Crystal record: RaSr3S4 (Cmmm)

The starting structure is a guess, made by putting other elements into another crystal's structure, with its cell estimated from like compounds, by learned potentials and a fit to DFT's volumes.

r2SCAN: meta-GGA DFT (our DFT code), gave the structure
PBEsol: plane-wave DFT (VASP), relaxed for itself
LDA+SOC: plane-wave DFT (our DFT code), relaxed for itself

Computing times, on virtual CPUs of a shared AMD EPYC server
Method | k-points | One run
r2SCAN (our DFT code) | 4×4×6 | 65 s on 1 CPU
r2SCAN (VASP) | 4×4×6 | not given
PBEsol (VASP) | 4×4×6 | not given
LDA+SOC (our DFT code) | 4×4×6 | 30 s on 8 CPUs
r2SCAN+rVV10 (VASP) | 4×4×6 | not given
HSE06 (our DFT code) | 2×2×3 | 58 s on 1 CPU
HSE06 (VASP) | 2×2×3 | not given
One run is the wall time to compute the 8-atom cell from scratch, at fixed geometry with those k-points, plus any analysis of its bands, orbitals and charges, which differs between methods. Semilocal runs correct the energies, forces and stresses of HSE06 (our DFT code) and HSE06 (VASP) for a coarse k-mesh, and a single run's time leaves them out.

The formation energy's elemental references include the S8 molecule.

The crystal is orthorhombic (Cmmm). Its primitive cell in JSON:
{"lattice_angstrom": [[4.3913, -6.1994, 0.0], [4.3913, 6.1994, 0.0], [0.0, 0.0, 4.3748]], "species": ["S", "S", "S", "S", "Sr", "Sr", "Sr", "Ra"], "fractional": [[0.265, 0.265, 0.5], [0.735, 0.735, 0.5], [0.743, 0.257, 0.0], [0.257, 0.743, 0.0], [0.5, 0.5, 0.0], [0.0, 0.5, 0.5], [0.5, 0.0, 0.5], [0.0, 0.0, 0.0]]}

Ra has 6 S at 3.19 Å; Sr has 6 S at 3.01 to 3.10 Å.

Property | Method and value
Formation energy (eV/atom) | r2SCAN gives −2.402, PBEsol gives −2.104, LDA+SOC gives −2.231
Mean static permittivity | PBEsol gives 13.0
Bulk modulus (GPa) | PBEsol gives 50, LDA+SOC gives 55
Mean electronic permittivity | PBEsol gives 4.90
Shear modulus (GPa) | PBEsol gives 30, LDA+SOC gives 32

At 0 K, PBEsol finds no imaginary vibration at the zone centre.